Relaxed point defects in TeSO4 (Cc)

Each is one defect in a periodic cell, named by the atoms that it adds and removes. Nearby atoms may have rearranged, and its site needn't be the most stable one. Unless it was free, the lattice is the bulk crystal's, which may come from another functional.

Fe in place of one Te atom (FeO40S10Te9, charge -2, atomic moments summing to 3.9 μB), loosely relaxed in r2SCAN:
60
Lattice="-0.6797 -6.1572 7.5817 -0.6797 6.1572 7.5817 -10.0407 0 3.7437" pbc="T T T"
O -1.04 0.566 1.645
O -2.128 -0.75 3.395
Te -2.187 1.218 3.704
O -4.871 -1.602 4.451
S -6.466 -1.546 4.719
O -8.167 1.401 4.909
O -3.052 3.142 4.958
O -3.21 0.566 5.196
Te -3.307 -1.431 5.709
O -6.114 1.554 6.205
O -2.185 -4.475 6.332
S -7.771 1.574 6.34
O -8.028 3.029 6.71
O -4.127 -3.104 6.836
O -4.394 -0.611 7.05
O -9.226 -1.198 7.103
O -1.553 -1.118 7.176
Te -4.569 1.366 7.465
Fe -0.721 -4.778 7.698
O -3.352 4.562 8.231
O -7.183 -1.645 8.257
S -8.802 -1.548 8.494
S -1.046 -1.531 8.536
S -4.958 4.616 8.494
O -9.168 -3.005 8.736
O -1.238 -2.998 8.689
O -5.3 3.137 8.667
O -5.58 0.617 8.882
O -10.334 1.138 9.008
O -2.726 1.145 8.999
O -6.564 -4.965 9.08
Te -5.61 -1.364 9.441
Te -1.769 4.852 9.42
Te -9.645 4.792 9.536
O -4.432 -4.671 10.102
O -8.309 1.634 10.174
S -6.048 -4.618 10.427
S -9.921 1.494 10.4
S -2.311 1.468 10.408
O -6.284 -3.124 10.646
O -10.326 2.944 10.646
O -2.639 2.896 10.68
O -3.814 -1.24 10.881
O -6.605 -0.58 10.854
O -7.612 4.925 10.923
O -10.553 5.544 10.953
Te -6.707 1.452 11.365
O -9.451 -1.432 11.935
O -1.803 -1.579 12.106
S -3.43 -1.564 12.312
O -7.472 3.133 12.567
O -4.905 1.315 12.71
O -7.719 0.645 12.758
Te -7.937 -1.341 13.182
O -10.678 1.562 13.894
S -4.369 1.579 14.133
O -8.959 -0.601 14.597
O -6.095 -1.151 14.707
Te -9.172 1.367 15.12
O -10.13 0.609 16.553

Fe in place of one Te atom (FeO40S10Te9, atomic moments summing to 4 μB), loosely relaxed in r2SCAN:
60
Lattice="-0.6797 -6.1572 7.5817 -0.6797 6.1572 7.5817 -10.0407 0 3.7437" pbc="T T T"
O -0.965 0.537 1.588
O -2.193 -0.679 3.377
Te -2.285 1.338 3.802
O -4.869 -1.641 4.398
S -6.508 -1.567 4.641
O -3.003 3.111 4.971
O -3.29 0.593 5.221
Te -3.382 -1.454 5.658
O -6.164 1.507 6.132
S -7.78 1.581 6.273
O -2.004 -4.453 6.442
O -7.989 3.023 6.71
O -4.03 -3.107 6.829
O -4.47 -0.651 7.017
O -9.351 -1.223 7.104
O -1.655 -1.027 7.356
Te -4.632 1.3 7.439
O -7.311 -1.619 8.263
O -3.436 4.601 8.271
S -0.88 -1.625 8.44
S -8.921 -1.559 8.51
S -4.999 4.613 8.507
O -5.386 3.165 8.628
O -1.102 -3.064 8.651
O -9.268 -3.019 8.749
O -5.658 0.598 8.858
O -6.54 -4.862 8.978
O -2.805 1.204 9.016
O -10.401 1.175 9.082
Te -5.708 -1.401 9.424
Te -9.577 4.775 9.491
Te -1.806 4.803 9.519
O -4.48 -4.591 10.142
O -8.316 1.559 10.206
S -6.109 -4.588 10.378
S -2.357 1.488 10.422
S -9.957 1.529 10.46
O -6.378 -3.102 10.648
O -2.595 2.949 10.707
O -10.263 3.003 10.679
O -3.778 -1.333 10.826
O -7.579 4.859 10.811
O -6.606 -0.584 10.876
O -10.439 5.546 10.943
Te -6.716 1.41 11.338
Fe -10.697 -4.95 11.495
O -9.466 -1.315 11.946
O -1.782 -1.56 12.093
S -3.4 -1.576 12.261
O -8.871 -4.673 12.391
O -7.499 3.134 12.528
O -4.671 1.317 12.705
O -7.564 0.638 12.857
Te -7.714 -1.316 13.341
O -10.744 1.449 13.918
S -4.24 1.579 14.124
O -6.083 -1.136 14.628
O -8.863 -0.596 14.65
Te -9.181 1.396 15.125
O -10.077 0.605 16.584

Fe in place of one Te atom (FeO40S10Te9, charge +2, atomic moments summing to 2.6 μB), loosely relaxed in r2SCAN:
60
Lattice="-0.6797 -6.1572 7.5817 -0.6797 6.1572 7.5817 -10.0407 0 3.7437" pbc="T T T"
O -0.92 0.551 1.6
O -2.158 -0.65 3.429
Te -2.263 1.399 3.749
O -5.001 -1.489 4.474
S -6.658 -1.548 4.613
O -8.204 1.355 4.716
O -2.997 3.086 4.951
O -3.251 0.649 5.221
Te -3.416 -1.265 5.573
S -7.75 1.556 6.13
O -6.314 1.251 6.227
O -2.038 -4.648 6.365
O -8.11 2.874 6.67
O -4.011 -3.276 6.946
O -1.445 -1.084 7.014
O -9.329 -1.185 7.121
O -4.256 -0.602 7.158
Te -4.353 1.343 7.729
S -0.815 -1.646 8.208
O -7.309 -1.549 8.314
O -3.406 4.701 8.317
O -1.032 -3.089 8.4
S -8.896 -1.502 8.537
S -4.965 4.668 8.557
O -5.288 3.206 8.743
O -9.247 -2.98 8.789
O -6.594 -4.777 8.936
O -10.428 1.243 8.936
O -2.71 1.257 8.871
O -5.459 0.608 9.06
Te -5.677 -1.434 9.512
Te -9.589 4.758 9.485
Te -1.778 4.829 9.564
O -4.541 -4.635 10.132
O -8.353 1.494 10.114
S -6.146 -4.593 10.373
S -10.016 1.512 10.351
S -2.361 1.488 10.444
O -10.278 2.972 10.637
O -6.392 -3.121 10.712
O -2.72 2.91 10.707
O -3.843 -1.337 10.835
O -7.655 4.864 10.753
O -6.639 -0.602 10.926
O -10.483 5.476 10.958
Te -6.795 1.404 11.261
Fe -10.682 -5.018 11.45
O -9.415 -1.267 11.962
O -1.842 -1.497 12.092
S -3.43 -1.581 12.277
O -7.574 3.137 12.46
O -4.801 1.151 12.778
O -7.597 0.677 12.862
Te -7.689 -1.19 13.406
O -10.842 1.446 14.02
S -4.215 1.572 14.05
O -6.048 -1.115 14.663
O -8.841 -0.567 14.744
Te -9.168 1.446 15.268
O -10.081 0.64 16.698

Fe in place of one Te atom (FeO40S10Te9, charge -4, atomic moments summing to 3.7 μB), loosely relaxed in r2SCAN:
60
Lattice="-0.6797 -6.1572 7.5817 -0.6797 6.1572 7.5817 -10.0407 0 3.7437" pbc="T T T"
O -1.166 0.68 1.742
O -2.089 -0.758 3.427
Te -2.229 1.202 3.818
O -4.782 -1.688 4.41
S -6.451 -1.588 4.555
O -3.283 0.502 5.244
O -8.183 1.339 5.31
Te -3.328 -1.546 5.688
O -6.02 1.489 6.305
O -2.276 -4.547 6.543
S -7.634 1.628 6.652
O -4.223 -3.125 6.794
O -9.242 -0.834 6.894
O -7.778 3.121 6.893
O -4.315 -0.689 7.092
O -1.414 -1.284 7.17
Te -4.415 1.289 7.472
O -7.333 -1.614 8.105
O -9.423 -2.859 8.236
O -3.319 4.665 8.184
S -8.868 -1.43 8.254
S -0.858 -1.616 8.509
S -4.894 4.612 8.507
O -5.169 3.124 8.658
O -1.101 -3.086 8.764
O -5.423 0.574 8.919
O -2.619 0.948 8.864
O -6.546 -4.918 9.033
O -10.49 1.062 9.147
Te -5.561 -1.452 9.428
Te -1.68 4.929 9.386
O -4.467 -4.726 10.142
O -8.309 1.602 10.085
O -9.677 -4.605 10.314
S -2.194 1.33 10.265
S -6.072 -4.641 10.406
S -10.012 1.526 10.499
O -3.957 -1.299 10.636
O -2.722 2.666 10.585
O -6.298 -3.144 10.669
O -6.659 -0.619 10.736
O -10.369 2.927 10.709
O -7.459 4.823 10.743
Te -6.755 1.409 11.205
O -10.645 5.701 11.392
O -1.889 -2.052 11.606
Fe -10.742 -4.823 11.753
O -9.308 -1.612 11.897
S -3.259 -1.725 12.06
O -3.922 -3.055 12.403
O -7.448 3.102 12.448
O -7.696 0.619 12.649
O -4.876 1.214 12.741
Te -7.812 -1.319 13.184
O -10.617 1.611 13.635
S -4.464 1.518 14.17
O -8.94 -0.553 14.481
O -6.102 -1.12 14.744
Te -9.152 1.476 14.95
Te -10.503 -0.095 16.907

Fe in place of one Te atom (FeO40S10Te9, charge -3, atomic moments summing to 4.8 μB), loosely relaxed in r2SCAN:
60
Lattice="-0.6797 -6.1572 7.5817 -0.6797 6.1572 7.5817 -10.0407 0 3.7437" pbc="T T T"
O -1.079 0.557 1.706
O -2.116 -0.754 3.446
Te -2.151 1.224 3.723
O -4.904 -1.539 4.407
S -6.501 -1.581 4.734
O -2.924 3.19 4.972
O -8.263 1.32 5.126
O -3.185 0.573 5.217
Te -3.334 -1.442 5.649
O -6.12 1.512 6.22
O -2.281 -4.563 6.529
S -7.749 1.594 6.501
O -4.179 -3.075 6.84
O -7.943 3.074 6.764
O -9.108 -1.018 6.97
O -4.345 -0.606 7.038
O -1.48 -1.241 7.079
Te -4.517 1.38 7.435
O -0.756 5.353 7.533
Fe -0.756 -4.822 7.806
O -7.121 -1.679 8.155
O -3.352 4.593 8.247
S -0.935 -1.586 8.436
S -8.741 -1.447 8.361
O -9.254 -2.85 8.55
S -4.955 4.607 8.496
O -1.186 -3.051 8.678
O -5.267 3.123 8.681
O -2.72 1.09 8.835
O -5.502 0.589 8.856
O -10.318 1.102 8.952
O -6.551 -5.033 9.088
Te -5.548 -1.435 9.351
Te -1.744 4.811 9.441
O -8.2 1.561 9.986
O -9.647 -5.184 10.101
O -4.406 -4.707 10.115
S -2.24 1.418 10.247
S -9.849 1.489 10.326
S -6.038 -4.644 10.408
O -6.241 -3.13 10.581
O -2.768 2.765 10.599
O -10.178 2.912 10.577
O -6.544 -0.638 10.749
O -3.761 -1.277 10.823
O -7.694 5.046 10.994
Te -6.669 1.369 11.189
O -9.384 -1.577 11.811
S -3.483 -1.484 12.316
O -1.9 -1.207 12.295
O -7.442 3.086 12.392
O -7.685 0.595 12.58
O -4.884 1.343 12.725
Te -7.876 -1.336 13.099
O -10.702 1.728 13.605
S -4.49 1.582 14.175
O -8.979 -0.591 14.413
O -6.084 -1.182 14.701
Te -9.276 1.399 14.997
Te -10.375 -0.885 17.324

Fe in place of one Te atom (FeO40S10Te9, charge -1, atomic moments summing to 4.8 μB), loosely relaxed in r2SCAN:
60
Lattice="-0.6797 -6.1572 7.5817 -0.6797 6.1572 7.5817 -10.0407 0 3.7437" pbc="T T T"
O -1.047 0.533 1.572
O -2.158 -0.699 3.406
Te -2.251 1.304 3.798
O -4.895 -1.61 4.453
S -6.499 -1.546 4.68
O -8.19 1.349 4.891
O -2.993 3.112 4.982
O -3.243 0.581 5.238
Te -3.348 -1.445 5.718
O -6.153 1.537 6.191
S -7.803 1.564 6.327
O -2.134 -4.574 6.415
O -8.052 3.028 6.653
O -4.065 -3.123 6.881
O -9.293 -1.195 7.119
O -4.418 -0.629 7.07
O -1.53 -1.134 7.155
Te -4.612 1.361 7.466
Fe -0.74 -4.91 7.758
O -7.224 -1.614 8.239
O -3.38 4.53 8.277
O -1.049 -3.109 8.509
S -0.982 -1.607 8.471
S -8.845 -1.547 8.504
S -4.991 4.593 8.49
O -9.177 -3.013 8.732
O -5.345 3.12 8.679
O -5.604 0.606 8.89
O -6.543 -4.92 9.029
O -10.393 1.213 9.033
O -2.725 1.189 9.014
Te -5.661 -1.375 9.439
Te -9.567 4.813 9.498
Te -1.829 4.788 9.503
O -4.471 -4.613 10.158
O -8.329 1.614 10.166
S -6.095 -4.598 10.413
S -2.283 1.491 10.412
S -9.954 1.554 10.422
O -6.362 -3.11 10.646
O -2.594 2.941 10.696
O -10.285 3.021 10.66
O -3.793 -1.259 10.912
O -6.619 -0.574 10.865
O -7.599 4.914 10.861
O -10.45 5.592 10.932
Te -6.728 1.45 11.337
O -9.435 -1.347 11.923
O -1.77 -1.562 12.116
S -3.386 -1.572 12.324
O -7.511 3.14 12.531
O -4.835 1.326 12.724
O -7.682 0.658 12.777
Te -7.902 -1.317 13.181
O -10.676 1.563 13.891
S -4.355 1.553 14.149
O -8.925 -0.588 14.603
O -6.075 -1.192 14.677
Te -9.136 1.388 15.105
O -10.085 0.626 16.546

Fe in place of one Te atom (FeO40S10Te9, charge +1, atomic moments summing to 3.3 μB), relaxed in r2SCAN:
60
Lattice="-0.6797 -6.1572 7.5817 -0.6797 6.1572 7.5817 -10.0407 0 3.7437" pbc="T T T"
O -0.933 0.493 1.652
O -2.186 -0.67 3.442
Te -2.219 1.396 3.735
O -4.89 -1.634 4.341
S -6.552 -1.539 4.567
O -8.146 1.436 4.885
O -2.974 3.093 4.915
O -3.313 0.655 5.15
Te -3.411 -1.262 5.534
O -6.136 1.579 6.182
S -7.751 1.597 6.353
O -1.954 -4.612 6.471
O -8.008 3.04 6.734
O -3.962 -3.261 6.947
O -4.503 -0.61 6.958
O -9.373 -1.254 7.096
O -1.661 -1.054 7.34
Te -4.627 1.354 7.49
O -7.326 -1.628 8.242
O -3.464 4.616 8.332
S -0.864 -1.658 8.398
S -8.917 -1.565 8.514
S -5.018 4.623 8.527
O -1.058 -3.107 8.58
O -5.413 3.164 8.62
O -9.267 -3.023 8.772
O -5.656 0.605 8.878
O -6.508 -4.858 8.958
O -10.521 1.086 9.113
O -2.796 1.24 9.088
Te -5.704 -1.415 9.413
Te -9.568 4.807 9.47
Te -1.806 4.743 9.6
O -4.426 -4.582 10.09
O -8.373 1.517 10.129
S -6.063 -4.586 10.35
S -10.045 1.509 10.462
S -2.342 1.496 10.487
O -6.342 -3.106 10.64
O -10.322 2.976 10.633
O -7.589 4.918 10.732
O -3.81 -1.318 10.804
O -6.647 -0.605 10.844
O -2.6 2.962 10.804
O -10.394 5.526 10.972
Te -6.811 1.384 11.245
Fe -10.596 -5.009 11.615
O -9.463 -1.306 11.95
O -1.816 -1.482 12.083
S -3.415 -1.572 12.239
O -7.565 3.17 12.422
O -7.598 0.655 12.82
O -4.667 1.184 12.774
Te -7.71 -1.285 13.359
O -10.741 1.491 13.966
S -4.129 1.592 14.07
O -6.083 -1.094 14.648
O -8.868 -0.571 14.661
Te -9.166 1.418 15.147
O -10.048 0.614 16.611
